Relaxed point defects in BaNd2S4 (I-42d)

Each is one defect in a periodic cell, named by the atoms that it adds and removes. Nearby atoms may have rearranged, and its site needn't be the most stable one. Unless it was free, the lattice is the bulk crystal's, which may come from another functional.

One S vacancy (Ba8Nd16S31, charge +2), relaxed in r2SCAN:
55
Lattice="0 -8.8573 8.8505 8.8573 0 8.8505 -8.8573 0 8.8505" pbc="T T T"
S -0.677 -1.48 2.755
Nd -1.022 -2.218 5.504
S 1.477 -0.673 5.985
Ba -4.376 -0.081 6.653
S -3.783 -3.197 7.253
Nd 2.243 -3.337 7.734
Nd -1.961 -5.515 7.787
S 0.745 -5.938 8.272
S -0.634 -2.866 8.27
S -5.886 -0.689 9.391
S 3.003 -0.685 9.474
Nd -3.318 -2.205 9.967
Nd 5.485 -2.217 9.971
S -2.878 -5.104 10.489
S 2.98 -3.757 10.466
S -5.907 -3.738 10.478
Ba 0.044 -4.377 11.054
S 0.706 -7.389 11.508
S -0.651 -1.445 11.629
Nd -6.602 -1.107 12.141
Nd -2.192 -7.784 12.159
Nd 2.235 -1.103 12.173
S 3.75 -7.326 12.738
S -3.72 -1.451 12.694
S 5.153 -1.492 12.715
S -5.083 -7.385 12.811
Ba 4.454 -4.414 13.245
Ba -4.423 -4.376 13.26
S -1.493 -5.108 13.825
S -7.362 -3.744 13.849
S 1.52 -3.72 13.815
S 7.392 -5.11 13.869
Nd 0.964 -6.646 14.164
Nd -1.05 -2.219 14.362
S -1.469 -8.107 14.936
S 1.508 -0.681 14.916
Ba 4.361 -8.743 15.528
S -5.115 -5.922 16.046
S -3.73 -2.868 16.053
S 2.329 -6.119 16.54
Nd -2.416 -5.519 16.533
Nd 2.244 -3.203 16.578
S -0.57 -3.222 17.07
Ba 0.129 -8.735 17.639
Ba -0.012 -0.091 17.659
S -2.889 -8.17 18.236
S 5.943 -8.117 18.234
Nd -5.498 -6.664 18.828
Nd 3.527 -6.654 19.001
S -2.904 -5.114 19.302
Ba 0.02 -4.407 19.94
S 0.73 -7.321 20.417
Nd -2.189 -7.775 20.997
Nd 1.113 -6.657 23.192
S -1.492 -8.168 23.758

One S vacancy (Ba8Nd16S31, charge +1, atomic moments summing to 0.4 μB), loosely relaxed in r2SCAN:
55
Lattice="0 -8.8573 8.8505 8.8573 0 8.8505 -8.8573 0 8.8505" pbc="T T T"
S -0.69 -1.482 2.774
Nd 2.233 -1.071 3.318
Nd -1.065 -2.225 5.534
S 1.485 -0.679 6.04
Ba -4.407 -0.029 6.643
S -3.729 -3.05 7.214
Nd 2.226 -3.33 7.742
Nd -2.063 -5.515 7.767
S 0.675 -5.937 8.274
S -0.644 -2.876 8.291
S -5.902 -0.684 9.419
S 2.967 -0.683 9.448
Nd -3.315 -2.196 9.954
Nd 5.463 -2.222 9.985
S -5.934 -3.775 10.447
S -2.904 -5.097 10.472
S 2.947 -3.76 10.473
Ba 0.017 -4.4 11.065
S 0.698 -7.364 11.638
S -0.669 -1.451 11.621
Nd -2.174 -7.811 12.19
Nd 2.215 -1.092 12.168
S 3.795 -7.386 12.667
S -3.731 -1.493 12.681
S 5.102 -1.531 12.707
S -5.08 -7.386 12.766
Ba 4.398 -4.464 13.3
Ba -4.444 -4.4 13.268
S -1.523 -5.117 13.83
S 1.47 -3.716 13.828
S 7.369 -5.118 13.862
S -7.378 -3.739 13.858
Nd 0.931 -6.623 14.347
Nd -1.073 -2.229 14.368
S -1.514 -8.201 14.894
S 1.496 -0.664 14.912
Ba 4.401 -8.793 15.498
S -5.138 -5.927 16.045
S -3.716 -2.9 16.068
S 3.086 -5.989 16.202
Nd -2.323 -5.523 16.553
Nd 2.277 -3.193 16.569
S -0.546 -3.167 17.075
Ba 0.059 -8.745 17.641
Ba -0.005 -0.069 17.692
S -2.916 -8.177 18.254
S 5.943 -8.136 18.253
Nd -5.49 -6.654 18.815
Nd 3.521 -6.655 18.939
S -2.934 -5.11 19.318
Ba -0.006 -4.406 19.946
S 0.732 -7.319 20.407
Nd -2.197 -7.779 21
Nd 1.101 -6.643 23.215
S -1.484 -8.169 23.763

One Ba vacancy (Ba7Nd16S32, charge -2), relaxed in r2SCAN:
55
Lattice="0 -8.8573 8.8505 8.8573 0 8.8505 -8.8573 0 8.8505" pbc="T T T"
S -0.677 -1.521 2.823
Nd 2.14 -1.011 3.202
Nd -1.073 -2.243 5.547
S 1.488 -0.696 6.018
Ba 4.407 -0.008 6.602
S -3.752 -2.932 7.209
Nd 2.198 -3.405 7.765
S 0.695 -5.971 8.342
S -0.666 -2.938 8.287
Ba 0.007 0 8.848
S -5.966 -0.697 9.347
S 2.951 -0.671 9.405
Nd -3.399 -2.201 9.938
Nd 5.649 -2.152 9.906
S -2.921 -5.094 10.469
S -5.93 -3.771 10.466
S 2.933 -3.751 10.491
Ba -0.006 -4.405 11.096
S 0.682 -7.336 11.675
S -0.696 -1.482 11.67
Nd -2.134 -7.853 12.054
Nd 2.237 -1.075 12.143
S -5.035 -7.377 12.651
S 3.738 -7.346 12.653
S -3.818 -1.48 12.656
S 5.12 -1.515 12.652
Ba -4.425 -4.429 13.272
Ba 4.437 -4.431 13.275
S 7.357 -5.123 13.893
S -1.472 -5.043 13.888
S -7.376 -3.818 13.893
S 1.513 -3.74 13.888
Nd 1.079 -6.62 14.405
Nd -0.999 -2.146 14.49
S -1.484 -8.166 14.87
S 1.53 -0.679 14.867
Ba -4.404 -8.845 15.448
S -5.093 -5.926 16.072
S 3.754 -5.922 16.059
S -3.762 -2.93 16.072
Nd 6.706 -5.65 16.638
Nd -2.193 -5.453 16.61
Nd 2.155 -3.211 16.638
S 0.668 -5.918 17.141
S -0.691 -2.888 17.194
S 5.974 -8.165 18.199
S -2.941 -8.191 18.252
Nd -5.643 -6.711 18.755
Nd 3.404 -6.663 18.783
S -2.926 -5.109 19.336
Ba 0.012 -4.448 19.95
S 0.699 -7.373 20.519
Nd -2.235 -7.783 20.993
Nd 1.01 -6.718 23.339
S -1.523 -8.183 23.718

One Nd vacancy (Ba8Nd15S32, charge -3), loosely relaxed in r2SCAN:
55
Lattice="0 -8.8573 8.8505 8.8573 0 8.8505 -8.8573 0 8.8505" pbc="T T T"
S -0.668 -1.495 2.795
Nd 2.249 -0.907 3.3
Nd -1.089 -2.221 5.531
S 1.473 -0.695 6.059
Ba 4.418 -0.013 6.644
S -3.734 -2.951 7.168
Nd -2.219 -5.462 7.699
Nd 2.249 -3.534 7.757
S 0.535 -5.892 8.144
S -0.675 -2.929 8.264
Ba 0.036 -0.01 8.844
S -5.914 -0.968 9.366
S 2.98 -0.535 9.413
Nd -3.329 -2.234 9.932
Nd 5.537 -2.183 9.988
S -2.852 -5.109 10.489
S -5.875 -3.907 10.484
S 2.932 -3.465 10.538
Ba 0.128 -4.498 11.037
S -0.645 -1.553 11.652
S 0.536 -7.395 11.772
Nd 2.244 -1.057 12.121
Nd -2.219 -7.819 12.205
S -5.107 -7.361 12.686
S -3.77 -1.496 12.663
S 5.135 -1.483 12.747
S 3.652 -7.383 12.827
Ba 4.37 -4.476 13.153
Ba -4.441 -4.421 13.269
S 7.327 -5.091 13.82
S -7.389 -3.727 13.839
S -1.513 -5.091 13.889
S 1.488 -3.763 13.888
Nd 1.07 -6.649 14.422
Nd -1.031 -2.217 14.385
S -1.535 -8.2 14.931
S 1.494 -0.664 14.864
Ba -4.487 -8.806 15.612
S -5.205 -5.9 15.935
S 3.747 -5.925 16.078
S -3.77 -2.941 16.109
Nd -2.337 -5.515 16.646
Nd 2.239 -3.375 16.631
S 0.607 -5.911 17.123
S -0.656 -2.87 17.122
Ba -8.722 -8.789 17.723
S -2.857 -8.292 18.276
S 6.006 -8.176 18.264
Nd 3.467 -6.653 18.808
S -2.849 -4.993 19.327
Ba 0.04 -4.419 19.92
S 0.61 -7.38 20.497
Nd -2.348 -7.768 20.953
Nd 1.073 -6.628 23.197
S -1.516 -8.2 23.709

One interstitial S atom (Ba8Nd16S33, charge -2), relaxed in r2SCAN:
57
Lattice="0 -8.8573 8.8505 8.8573 0 8.8505 -8.8573 0 8.8505" pbc="T T T"
Nd 2.216 -0.965 3.25
S -0.003 -0.002 4.434
Nd -0.972 -2.234 5.6
S 1.678 -0.985 6.459
Ba -4.451 -0.002 6.663
Ba 4.448 0.001 6.663
S -3.744 -2.942 7.207
Nd -2.228 -5.493 7.729
Nd 2.216 -3.4 7.748
S 0.602 -5.878 8.148
S -0.743 -2.935 8.327
Ba 0.007 0 8.923
S -5.91 -0.746 9.366
S 2.984 -0.619 9.542
Nd -3.368 -2.23 9.97
Nd 5.464 -2.215 9.952
S -2.943 -5.116 10.481
S -5.913 -3.753 10.482
S 2.935 -3.749 10.484
Ba -0.005 -4.418 11.035
S 0.976 -7.205 11.219
S 7.89 -1.656 11.215
S -0.661 -1.487 11.656
Nd -2.216 -7.896 12.093
Nd 2.235 -1.07 12.186
S -5.105 -7.352 12.715
S -3.744 -1.507 12.717
S 3.779 -7.381 12.752
S 5.089 -1.48 12.757
Ba -4.422 -4.428 13.276
Ba 4.433 -4.43 13.271
S -1.476 -5.082 13.794
S 7.361 -5.107 13.826
S -7.373 -3.789 13.795
S 1.502 -3.763 13.823
Nd -1.061 -2.244 14.352
Nd 0.974 -6.637 14.46
S 1.487 -0.68 14.882
S -1.674 -7.88 15.316
S -5.112 -5.916 16.068
S 3.755 -5.915 16.058
S -3.74 -2.943 16.071
Nd -2.21 -5.461 16.599
Nd 2.235 -3.367 16.576
S -0.595 -2.981 16.999
S 0.753 -5.921 17.184
Ba 0.007 0 17.613
S 5.919 -8.123 18.211
S -2.976 -8.252 18.394
Nd -5.457 -6.655 18.797
Nd 3.373 -6.641 18.813
S -2.933 -5.119 19.334
Ba 0.004 -4.443 19.888
S 0.672 -7.372 20.506
Nd -2.226 -7.792 21.037
Nd 1.063 -6.626 23.207
S -1.485 -8.189 23.735

One interstitial S atom (Ba8Nd16S33, charge -1, atomic moments summing to 0.7 μB), relaxed in r2SCAN:
57
Lattice="0 -8.8573 8.8505 8.8573 0 8.8505 -8.8573 0 8.8505" pbc="T T T"
Nd -1.062 -2.24 5.607
S 1.619 -0.865 6.453
Ba -4.449 -0.001 6.653
Ba 4.457 -0.005 6.656
S -3.747 -2.946 7.204
Nd -2.223 -5.504 7.736
Nd 2.216 -3.346 7.752
S 0.639 -5.868 8.171
S -0.745 -2.938 8.324
Ba 0.007 -0.008 8.962
S -5.911 -0.748 9.372
S 2.999 -0.644 9.523
Nd 5.519 -2.213 9.944
Nd -3.355 -2.222 9.959
S -2.938 -5.112 10.49
S -5.913 -3.75 10.489
S 2.946 -3.742 10.484
Ba 0.007 -4.411 11.046
S 0.858 -7.258 11.227
S 8.017 -1.605 11.224
S -0.674 -1.489 11.671
Nd -2.24 -7.79 12.083
Nd -6.632 -1.061 12.095
Nd 2.245 -1.079 12.18
S -5.102 -7.361 12.702
S 3.718 -7.385 12.742
S -3.754 -1.502 12.705
S 5.148 -1.479 12.738
S -0.025 -8.853 13.27
Ba -4.427 -4.431 13.284
Ba 4.433 -4.432 13.261
S -1.474 -5.142 13.806
S 7.367 -5.1 13.84
S 1.496 -3.767 13.839
S -7.379 -3.726 13.811
Nd -1.072 -2.252 14.366
Nd 1.068 -6.627 14.454
S 1.493 -0.686 14.875
S -1.606 -8.006 15.316
S -5.114 -5.914 16.066
S 3.751 -5.917 16.053
S -3.736 -2.949 16.065
Nd -2.207 -5.517 16.599
Nd 2.226 -3.362 16.586
S -0.633 -2.997 17.027
S 0.751 -5.929 17.173
Ba 0.005 -0.002 17.578
S 5.92 -8.115 18.218
S -2.988 -8.217 18.368
Nd -5.508 -6.65 18.796
Nd 3.359 -6.639 18.805
S -2.936 -5.119 19.331
Ba 0.004 -4.454 19.899
S 0.68 -7.376 20.515
Nd -2.24 -7.785 21.03
Nd 1.079 -6.614 23.212
S -1.483 -8.179 23.724

One interstitial S atom (Ba8Nd16S33, charge -3, atomic moments summing to 0.5 μB), relaxed in r2SCAN:
57
Lattice="0 -8.8573 8.8505 8.8573 0 8.8505 -8.8573 0 8.8505" pbc="T T T"
Nd 2.262 -0.841 3.301
S 0.003 -0.004 4.437
Nd -0.844 -2.274 5.551
S 1.701 -1.068 6.438
Ba -4.435 -0.013 6.673
S -3.763 -2.944 7.207
Nd -2.241 -5.466 7.736
Nd 2.216 -3.464 7.735
S 0.578 -5.904 8.148
S -0.741 -2.935 8.311
Ba 0.006 0 8.88
S -5.907 -0.741 9.387
S 2.956 -0.591 9.551
Nd -3.393 -2.239 9.96
Nd 5.405 -2.212 9.963
S -2.941 -5.093 10.472
S -5.915 -3.773 10.472
S 2.926 -3.761 10.469
Ba -0.012 -4.429 11.025
S 1.054 -7.179 11.253
S 7.811 -1.681 11.25
S -0.665 -1.492 11.626
Nd -2.255 -8.025 12.15
Nd 2.204 -1.053 12.196
S -5.12 -7.35 12.72
S 3.877 -7.359 12.742
S -3.728 -1.508 12.72
S 4.988 -1.501 12.745
Ba -4.424 -4.428 13.263
Ba 4.433 -4.428 13.273
S 7.36 -5.13 13.818
S -1.5 -4.989 13.8
S -7.352 -3.88 13.8
S 1.503 -3.739 13.814
Nd -1.048 -2.214 14.348
Nd 0.846 -6.593 14.408
S 1.493 -0.674 14.917
S -1.697 -7.799 15.288
Ba 4.434 -8.85 15.523
S -5.104 -5.933 16.07
S 3.771 -5.918 16.057
S -3.749 -2.93 16.076
Nd -2.209 -5.401 16.586
Nd 2.247 -3.397 16.582
S -0.571 -2.957 16.997
S 0.748 -5.923 17.164
Ba 0.006 -0.001 17.665
S 5.916 -8.126 18.234
S -2.947 -8.275 18.4
Nd -5.4 -6.655 18.806
Nd 3.401 -6.631 18.808
S -2.925 -5.106 19.319
Ba 0.01 -4.431 19.877
S 0.675 -7.366 20.478
Nd -2.196 -7.807 21.047
Nd 1.052 -6.656 23.204
S -1.492 -8.194 23.769

One interstitial Ba atom (Ba9Nd16S32, charge +2), loosely relaxed in r2SCAN:
57
Lattice="0 -8.8573 8.8505 8.8573 0 8.8505 -8.8573 0 8.8505" pbc="T T T"
S -0.735 -1.39 2.878
Nd -3.098 -0.038 3.526
Nd -0.837 -2.241 5.626
S 1.536 -0.601 6.065
Ba 4.485 -0.02 6.741
Ba -4.502 -0.028 6.758
S -3.716 -2.93 7.189
Nd -2.164 -5.39 7.707
Nd 2.28 -3.365 7.729
S 0.613 -5.888 8.322
S -0.597 -2.863 8.288
Ba 0.002 -8.839 8.913
S -5.907 -0.719 9.423
S 2.887 -0.737 9.484
Nd 5.438 -2.438 9.852
Nd -3.374 -2.116 9.934
S -2.934 -4.827 10.322
S 3.076 -3.929 10.324
S -5.908 -3.732 10.5
Ba 0.255 -4.111 10.984
S 1.321 -7.263 11.585
S -0.722 -1.41 11.655
Ba -1.338 -6.707 11.786
Nd -6.484 -1.087 12.214
Nd 1.972 -0.897 12.233
S 4.433 -2.027 12.642
S -3.664 -1.554 12.747
S 3.974 -7.537 12.805
S -5.263 -7.348 12.785
Ba -4.352 -4.456 13.267
Ba 4.495 -4.721 13.393
S -7.257 -3.694 13.843
S 7.485 -4.996 13.869
S 1.583 -3.722 13.87
S -1.367 -4.869 14.025
Nd -7.792 -6.56 14.458
Nd 1.301 -6.569 14.484
Nd -1.075 -2.133 14.486
S -1.609 -8.169 14.679
S 1.43 -0.624 14.99
S -5.118 -5.936 16.048
S -3.734 -2.974 16.035
S 3.751 -5.949 16.139
Nd -2.183 -5.522 16.597
Nd 2.234 -3.302 16.6
S 0.697 -5.886 17.141
S -0.694 -2.9 17.19
Ba 0.028 -8.808 17.67
S -2.867 -8.148 18.218
S 5.837 -8.216 18.508
Nd -5.323 -6.687 18.813
Nd 3.263 -6.604 18.818
S -2.832 -5.159 19.378
Ba 0.028 -4.329 19.94
S 0.673 -7.256 20.482
Nd -2.135 -7.809 21.028
S -1.512 -8.06 23.837

One interstitial Ba atom (Ba9Nd16S32, charge +1, atomic moments summing to 0.5 μB), relaxed in r2SCAN:
57
Lattice="0 -8.8573 8.8505 8.8573 0 8.8505 -8.8573 0 8.8505" pbc="T T T"
S -0.554 -1.402 2.897
Nd -2.907 -0.293 3.716
Nd -0.772 -2.222 5.659
S 1.591 -0.611 6.082
Ba 4.499 -0.005 6.732
Ba -4.49 -0.004 6.757
S -3.722 -2.909 7.167
Nd -2.154 -5.361 7.693
Nd 2.222 -3.331 7.689
S 0.603 -5.883 8.297
S -0.641 -2.854 8.358
Ba -0.007 -8.827 8.929
S -5.907 -0.711 9.422
S 2.844 -0.721 9.434
Nd 5.363 -2.419 9.801
Nd -3.372 -2.122 9.924
S 3.016 -3.961 10.238
S -2.951 -4.848 10.3
S -5.897 -3.741 10.494
Ba 0.228 -4.154 11.016
S 1.216 -7.223 11.583
S -0.728 -1.392 11.648
Ba -1.538 -6.736 11.872
Nd -6.501 -1.066 12.22
Nd 1.946 -0.815 12.207
S 4.273 -2.08 12.445
S -5.11 -7.404 12.747
S -3.665 -1.537 12.731
S 3.951 -7.496 12.784
Ba -4.366 -4.449 13.259
Ba 4.529 -4.683 13.401
S -7.224 -3.73 13.81
S 7.505 -4.994 13.871
S 1.587 -3.76 13.902
S -1.382 -4.823 14.029
Nd -7.771 -6.552 14.461
Nd 1.284 -6.581 14.477
Nd -1.073 -2.101 14.481
S -1.516 -8.109 14.827
S 1.441 -0.62 14.984
S -5.124 -5.937 16.036
S -3.757 -2.971 15.993
S 3.774 -5.947 16.145
Nd -2.187 -5.516 16.597
Nd 2.243 -3.309 16.614
S 0.702 -5.868 17.134
S -0.7 -2.885 17.176
Ba 0.011 -8.784 17.661
S -2.886 -8.146 18.251
S 5.848 -8.359 18.564
Nd -5.359 -6.681 18.811
Nd 3.342 -6.646 18.835
S -2.85 -5.149 19.374
Ba 0.026 -4.319 19.926
S 0.695 -7.212 20.487
Nd -2.14 -7.782 21.037
S -1.507 -8.046 23.838

One interstitial Nd atom (Ba8Nd17S32, charge +3), relaxed in r2SCAN:
57
Lattice="0 -8.8573 8.8505 8.8573 0 8.8505 -8.8573 0 8.8505" pbc="T T T"
S -0.462 -1.879 2.757
Nd 2.219 -1.088 3.316
Nd -2.19 -0.116 3.324
Nd -1.011 -2.415 5.656
S 1.434 -0.677 6.043
S -3.729 -2.915 7.189
Nd -2.222 -5.473 7.727
Nd 2.205 -3.329 7.756
S 0.666 -5.886 8.327
S -0.645 -2.896 8.299
Ba -0.026 -8.818 8.873
S -5.957 -0.599 9.425
S 2.953 -0.69 9.452
Nd 5.412 -2.4 9.843
Nd -3.442 -1.992 9.903
S -3.001 -4.703 10.29
S 2.976 -3.796 10.437
S -5.963 -3.675 10.504
Ba 0.134 -4.224 11.005
S 0.287 -7.311 11.706
S -0.718 -1.394 11.656
Nd -2.259 -6.227 12.215
Nd 2.165 -1.107 12.186
S 3.529 -7.396 12.632
S -4.787 -7.299 12.652
S 4.869 -1.85 12.724
S -3.76 -1.377 12.693
Ba 4.374 -4.63 13.343
Ba -4.604 -4.201 13.347
S 7.37 -5.132 13.832
S 1.514 -3.68 13.842
S -7.431 -3.781 13.912
S -1.444 -4.663 14.058
Nd 1.092 -6.646 14.358
Nd -7.841 -6.616 14.476
Nd -1.022 -1.971 14.46
S -1.566 -8.012 14.733
S 1.497 -0.592 14.923
Ba -4.43 -8.83 15.469
Ba 4.365 -8.825 15.509
S -5.117 -5.879 16.007
S -3.801 -2.891 16.044
S 3.752 -5.913 16.14
Nd -2.232 -5.472 16.618
Nd 2.205 -3.332 16.6
S 0.663 -5.919 17.053
S -0.708 -2.908 17.155
Ba 0.024 -8.826 17.69
S -2.905 -8.081 18.219
S 5.943 -8.071 18.497
Nd -5.444 -6.621 18.712
Nd 3.312 -6.655 18.832
S -2.947 -5.137 19.363
Ba 0.048 -4.646 19.851
S 0.839 -7.423 20.556
Nd -2.218 -7.759 21.023
S -1.566 -8.064 23.836

One interstitial Nd atom (Ba8Nd17S32, charge +2, atomic moments summing to 0.7 μB), loosely relaxed in r2SCAN:
57
Lattice="0 -8.8573 8.8505 8.8573 0 8.8505 -8.8573 0 8.8505" pbc="T T T"
S -0.446 -1.785 2.843
Nd -2.417 -0.072 2.952
Nd 2.223 -1.101 3.327
Nd -1.028 -2.299 5.599
S 1.443 -0.655 6.057
Ba -4.418 -0.005 6.604
S -3.764 -2.93 7.223
Nd -2.232 -5.457 7.732
Nd 2.184 -3.33 7.76
S 0.666 -5.881 8.314
S -0.667 -2.879 8.288
Ba -0.023 -8.809 8.882
S -5.963 -0.629 9.432
S 2.953 -0.714 9.472
Nd 5.397 -2.46 9.863
Nd -3.426 -2.078 9.917
S -2.963 -4.815 10.374
S 2.964 -3.85 10.434
S -5.945 -3.707 10.501
Ba 0.101 -4.239 11.002
S 0.25 -7.296 11.731
S -0.704 -1.394 11.661
Nd 2.183 -1.101 12.197
Nd -2.178 -6.25 12.517
S 3.53 -7.408 12.626
S -4.798 -7.346 12.632
S -3.741 -1.398 12.699
S 4.859 -1.863 12.752
Ba 4.387 -4.636 13.344
Ba -4.57 -4.227 13.347
S 7.383 -5.079 13.841
S 1.543 -3.638 13.836
S -7.4 -3.747 13.906
S -1.323 -4.62 14.216
Nd 1.124 -6.644 14.399
Nd -7.854 -6.592 14.454
Nd -0.999 -1.929 14.469
S -1.57 -8.052 14.72
S 1.49 -0.552 14.932
Ba 4.379 -8.836 15.495
S -5.106 -5.909 16.005
S -3.81 -2.912 16.044
S 3.705 -5.906 16.095
Nd -2.222 -5.517 16.647
Nd 2.193 -3.325 16.604
S 0.668 -5.911 17.09
S -0.706 -2.881 17.187
Ba 0.036 -8.824 17.703
S -2.916 -8.134 18.217
S 5.881 -8.008 18.155
Nd -5.457 -6.651 18.707
Nd 3.356 -6.623 18.811
S -2.941 -5.189 19.379
Ba 0.036 -4.575 19.873
S 0.823 -7.391 20.549
Nd -2.218 -7.76 20.996
S -1.556 -8.033 23.785

S in place of one Ba atom (Ba7Nd16S33, charge +2), loosely relaxed in r2SCAN:
56
Lattice="0 -8.8573 8.8505 8.8573 0 8.8505 -8.8573 0 8.8505" pbc="T T T"
S -0.685 -1.432 2.851
Nd -1.063 -2.242 5.562
S 1.516 -0.702 6.063
S -3.712 -2.896 7.209
Nd 2.346 -3.14 7.675
S -0.5 -3.148 8.221
S 0.218 -6.468 8.567
Ba 0.047 -0.113 8.85
S -5.933 -0.668 9.393
S 3.201 -0.546 9.415
S -0.537 -8.157 9.569
Nd 5.658 -2.279 9.945
Nd -3.436 -2.176 9.955
S 2.911 -3.76 10.397
S -2.981 -5.15 10.451
S -5.972 -3.691 10.501
Ba -0.01 -4.45 11.098
S -0.654 -1.512 11.623
S 1.299 -7.364 11.748
Nd -6.689 -1.266 12.105
Nd 2.262 -1.051 12.149
Nd -2.273 -7.812 12.189
S -5.05 -7.358 12.642
S 3.197 -7.312 12.7
S 5.119 -1.502 12.678
S -3.789 -1.38 12.651
Ba -4.412 -4.405 13.268
Ba 4.38 -4.392 13.265
S -1.48 -5.148 13.846
S 7.335 -5.123 13.839
S -7.377 -3.772 13.86
S 1.473 -3.752 13.926
Nd -1.03 -2.158 14.472
Nd 1.018 -6.565 14.611
S -1.472 -8.179 14.915
S 1.498 -0.661 14.862
Ba 4.448 -8.855 15.427
Ba -4.44 -8.824 15.461
S -5.402 -5.881 16.035
S -3.68 -2.946 16.03
S 3.719 -5.94 16.075
Nd 6.505 -5.437 16.54
Nd -2.155 -5.497 16.606
Nd 2.103 -3.078 16.649
S -0.709 -2.931 17.203
S 0.645 -5.942 17.267
S 6.233 -8.334 18.156
S -2.904 -8.181 18.21
Nd -5.413 -6.684 18.664
Nd 3.21 -6.515 18.825
S -2.958 -5.19 19.362
Ba -0.042 -4.397 19.977
S 0.734 -7.361 20.511
Nd -2.042 -7.812 20.93
Nd 0.962 -6.714 23.316
S -1.54 -8.191 23.632

S in place of one Ba atom (Ba7Nd16S33, charge +4), relaxed in r2SCAN:
56
Lattice="0 -8.8573 8.8505 8.8573 0 8.8505 -8.8573 0 8.8505" pbc="T T T"
S -0.699 -1.421 2.844
Nd -1.113 -2.146 5.557
S 1.591 -0.662 6.073
S -3.697 -2.872 7.186
Nd 2.387 -3.082 7.672
Nd -2.343 -5.293 7.816
S -0.476 -3.135 8.17
S 0.288 -6.432 8.524
Ba 0.048 -0.103 8.817
S -5.948 -0.685 9.361
S 3.233 -0.51 9.37
S -0.453 -8.123 9.511
Nd 5.673 -2.257 9.903
Nd -3.444 -2.162 9.951
S 2.919 -3.697 10.385
S -2.994 -5.157 10.522
S -5.978 -3.689 10.565
Ba 0.027 -4.49 11.061
S -0.636 -1.561 11.564
S 1.326 -7.372 11.749
Nd 2.266 -1.069 12.001
Nd -6.709 -1.236 12.101
Nd -2.286 -7.813 12.18
S -5.106 -7.363 12.679
S 3.227 -7.309 12.675
S 5.093 -1.494 12.66
S -3.71 -1.348 12.681
Ba -4.437 -4.393 13.267
Ba 4.389 -4.405 13.258
S -1.484 -5.255 13.802
S -7.47 -3.732 13.846
S 7.218 -5.564 13.897
S 1.5 -3.715 13.953
Nd -7.714 -6.518 14.344
Nd -1.128 -2.46 14.346
Nd 1.039 -6.6 14.598
S 1.064 -0.629 14.811
S -1.507 -8.212 14.933
Ba -4.518 -8.849 15.442
Ba 4.578 -8.775 15.393
S -5.349 -5.851 16.022
S -3.665 -2.927 15.974
S 3.725 -5.899 16.099
Nd -2.201 -5.524 16.63
Nd 2.065 -3.249 16.733
S 0.637 -5.923 17.245
S -0.729 -2.951 17.154
S 6.326 -8.287 18.078
S -2.913 -8.184 18.215
Nd -5.425 -6.679 18.657
Nd 3.192 -6.499 18.827
S -2.984 -5.175 19.348
Ba -0.095 -4.41 19.977
S 0.778 -7.375 20.44
Nd -1.962 -7.881 20.868
S -0.779 -8.487 23.665

S in place of one Ba atom (Ba7Nd16S33, charge -2), loosely relaxed in r2SCAN:
56
Lattice="0 -8.8573 8.8505 8.8573 0 8.8505 -8.8573 0 8.8505" pbc="T T T"
S -0.662 -1.535 2.842
Nd 2.16 -1.028 3.224
Nd -1.066 -2.238 5.553
S 1.503 -0.723 6.051
Ba 4.41 -0.022 6.555
S -3.773 -2.918 7.211
Nd 2.25 -3.383 7.737
Nd -2.078 -5.581 7.797
S 0.837 -5.859 8.303
S -0.67 -2.948 8.29
Ba 0.014 -0.024 8.858
S -1.23 -7.794 9.326
S -5.968 -0.67 9.364
S 2.964 -0.651 9.435
Nd -3.422 -2.214 9.923
Nd 5.594 -2.356 9.973
S -3.015 -5.097 10.461
S 2.945 -3.751 10.51
S -5.975 -3.703 10.502
Ba -0.019 -4.467 11.086
S -0.652 -1.517 11.67
S 0.804 -7.328 11.803
Nd -2.078 -7.885 12.018
Nd 2.253 -1.095 12.168
S -5.042 -7.388 12.645
S 3.826 -7.368 12.655
S -3.784 -1.515 12.651
S 5.137 -1.547 12.688
Ba -4.398 -4.452 13.283
Ba 4.443 -4.459 13.322
S 7.388 -5.108 13.896
S -1.45 -5.037 13.903
S -7.345 -3.816 13.881
S 1.521 -3.74 13.911
Nd 1.115 -6.618 14.461
Nd -1.002 -2.15 14.487
S -1.453 -8.153 14.878
S 1.53 -0.679 14.889
Ba -4.387 -8.839 15.436
S -5.026 -5.929 16.075
S 3.77 -5.942 16.083
S -3.752 -2.934 16.075
Nd -2.164 -5.479 16.602
Nd 2.146 -3.153 16.654
S 0.687 -5.92 17.194
S -0.706 -2.905 17.201
S -2.924 -8.218 18.23
S 5.653 -8.421 18.258
Nd -5.597 -6.713 18.764
Nd 3.27 -6.584 18.805
S -2.917 -5.185 19.362
Ba -0.003 -4.447 19.966
S 0.712 -7.374 20.518
Nd -2.211 -7.82 20.969
Nd 1.045 -6.717 23.323
S -1.517 -8.185 23.674
